Relaxed surfaces of Ti4GaC3 (P63/mmc)

Miller indices refer to the conventional cell with roughly a = 3.1 Å, c = 23.2 Å. A slab's termination, or an adsorbate's site, needn't be the most stable one. Unless it was free, the lattice is the bulk crystal's, which may come from another functional.

A (0001) slab with H added as an adsorbate (C18Ga6HTi24), relaxed in RPBE with the first 39 atoms held:
49
Lattice="0 5.3838 0 -4.6625 2.6919 0 0 0 35.9187" pbc="T T F"
Ga -1.554 0.897 6.116
Ga -3.108 3.589 6.116
Ga 0 3.589 6.116
Ti 0 0 8.339
Ti -1.554 2.692 8.339
Ti -3.108 5.384 8.339
C -3.108 1.795 9.404
C 0 1.795 9.404
C -1.554 4.486 9.404
Ti -1.554 0.897 10.762
Ti -3.108 3.589 10.762
Ti 0 3.589 10.762
C 0 0 11.966
C -1.554 2.692 11.966
C -3.108 5.384 11.966
Ti -3.108 1.795 13.171
Ti 0 1.795 13.171
Ti -1.554 4.486 13.171
C -1.554 0.897 14.529
C -3.108 3.589 14.529
C 0 3.589 14.529
Ti 0 0 15.586
Ti -1.554 2.692 15.586
Ti -3.108 5.384 15.586
Ga -3.108 1.795 17.833
Ga 0 1.795 17.833
Ga -1.554 4.486 17.833
Ti 0 0 20.08
Ti -1.554 2.692 20.08
Ti -3.108 5.384 20.08
C -1.554 0.897 21.136
C -3.108 3.589 21.136
C 0 3.589 21.136
Ti -3.108 1.795 22.495
Ti 0 1.795 22.495
Ti -1.554 4.486 22.495
C 0 0 23.699
C -1.554 2.692 23.699
C -3.108 5.384 23.699
Ti -1.554 0.897 24.885
Ti -3.108 3.589 24.905
Ti 0 3.589 24.905
C -3.108 1.795 26.279
C 0 1.795 26.279
C -1.554 4.486 26.279
Ti -0.04 0.023 27.299
Ti -1.554 2.645 27.299
Ti -3.068 5.407 27.299
H -1.554 0.897 28.354

A (0001) slab with H added as an adsorbate (C18Ga6HTi24), relaxed in RPBE with the first 39 atoms held:
49
Lattice="0 5.3838 0 -4.6625 2.6919 0 0 0 35.9187" pbc="T T F"
Ga -1.554 0.897 6.116
Ga -3.108 3.589 6.116
Ga 0 3.589 6.116
Ti 0 0 8.339
Ti -1.554 2.692 8.339
Ti -3.108 5.384 8.339
C -3.108 1.795 9.404
C 0 1.795 9.404
C -1.554 4.486 9.404
Ti -1.554 0.897 10.762
Ti -3.108 3.589 10.762
Ti 0 3.589 10.762
C 0 0 11.966
C -1.554 2.692 11.966
C -3.108 5.384 11.966
Ti -3.108 1.795 13.171
Ti 0 1.795 13.171
Ti -1.554 4.486 13.171
C -1.554 0.897 14.529
C -3.108 3.589 14.529
C 0 3.589 14.529
Ti 0 0 15.586
Ti -1.554 2.692 15.586
Ti -3.108 5.384 15.586
Ga -3.108 1.795 17.833
Ga 0 1.795 17.833
Ga -1.554 4.486 17.833
Ti 0 0 20.08
Ti -1.554 2.692 20.08
Ti -3.108 5.384 20.08
C -1.554 0.897 21.136
C -3.108 3.589 21.136
C 0 3.589 21.136
Ti -3.108 1.795 22.495
Ti 0 1.795 22.495
Ti -1.554 4.486 22.495
C 0 0 23.699
C -1.554 2.692 23.699
C -3.108 5.384 23.699
Ti -1.554 0.897 24.897
Ti -3.108 3.59 24.897
Ti 0 3.589 24.897
C -3.108 1.795 26.152
C 0 1.795 26.351
C -1.554 4.486 26.351
Ti -4.587 2.648 27.308
Ti -1.629 2.648 27.308
Ti -3.108 5.471 27.308
H -3.108 1.795 28.522

A (0001) slab with NH added as an adsorbate (C18Ga6HNTi24), relaxed in RPBE with the first 39 atoms held:
50
Lattice="0 5.3838 0 -4.6625 2.6919 0 0 0 35.9187" pbc="T T F"
Ga -1.554 0.897 6.116
Ga -3.108 3.589 6.116
Ga 0 3.589 6.116
Ti 0 0 8.339
Ti -1.554 2.692 8.339
Ti -3.108 5.384 8.339
C -3.108 1.795 9.404
C 0 1.795 9.404
C -1.554 4.486 9.404
Ti -1.554 0.897 10.762
Ti -3.108 3.589 10.762
Ti 0 3.589 10.762
C 0 0 11.966
C -1.554 2.692 11.966
C -3.108 5.384 11.966
Ti -3.108 1.795 13.171
Ti 0 1.795 13.171
Ti -1.554 4.486 13.171
C -1.554 0.897 14.529
C -3.108 3.589 14.529
C 0 3.589 14.529
Ti 0 0 15.586
Ti -1.554 2.692 15.586
Ti -3.108 5.384 15.586
Ga -3.108 1.795 17.833
Ga 0 1.795 17.833
Ga -1.554 4.486 17.833
Ti 0 0 20.08
Ti -1.554 2.692 20.08
Ti -3.108 5.384 20.08
C -1.554 0.897 21.136
C -3.108 3.589 21.136
C 0 3.589 21.136
Ti -3.108 1.795 22.495
Ti 0 1.795 22.495
Ti -1.554 4.486 22.495
C 0 0 23.699
C -1.554 2.692 23.699
C -3.108 5.384 23.699
Ti -1.554 0.897 24.882
Ti -3.108 3.589 24.916
Ti 0 3.589 24.916
C -3.099 1.791 26.267
C -0.008 1.789 26.267
C -1.555 4.496 26.267
Ti -1.552 2.579 27.335
Ti -3.012 5.442 27.335
Ti -0.098 5.439 27.335
N -1.555 6.28 28.578
H -1.555 0.897 29.602

A (0001) slab with NH added as an adsorbate (C18Ga6HNTi24), relaxed in RPBE with the first 39 atoms held:
50
Lattice="0 5.3838 0 -4.6625 2.6919 0 0 0 35.9187" pbc="T T F"
Ga -1.554 0.897 6.116
Ga -3.108 3.589 6.116
Ga 0 3.589 6.116
Ti 0 0 8.339
Ti -1.554 2.692 8.339
Ti -3.108 5.384 8.339
C -3.108 1.795 9.404
C 0 1.795 9.404
C -1.554 4.486 9.404
Ti -1.554 0.897 10.762
Ti -3.108 3.589 10.762
Ti 0 3.589 10.762
C 0 0 11.966
C -1.554 2.692 11.966
C -3.108 5.384 11.966
Ti -3.108 1.795 13.171
Ti 0 1.795 13.171
Ti -1.554 4.486 13.171
C -1.554 0.897 14.529
C -3.108 3.589 14.529
C 0 3.589 14.529
Ti 0 0 15.586
Ti -1.554 2.692 15.586
Ti -3.108 5.384 15.586
Ga -3.108 1.795 17.833
Ga 0 1.795 17.833
Ga -1.554 4.486 17.833
Ti 0 0 20.08
Ti -1.554 2.692 20.08
Ti -3.108 5.384 20.08
C -1.554 0.897 21.136
C -3.108 3.589 21.136
C 0 3.589 21.136
Ti -3.108 1.795 22.495
Ti 0 1.795 22.495
Ti -1.554 4.486 22.495
C 0 0 23.699
C -1.554 2.692 23.699
C -3.108 5.384 23.699
Ti -1.545 0.892 24.898
Ti -3.108 3.6 24.898
Ti -0.01 3.584 24.898
C -3.108 1.795 26.098
C -0.001 1.795 26.377
C -1.553 4.487 26.377
Ti -4.553 2.63 27.305
Ti -1.663 2.629 27.305
Ti -3.108 5.509 27.305
N -3.107 7.174 28.627
H -3.108 7.174 29.652
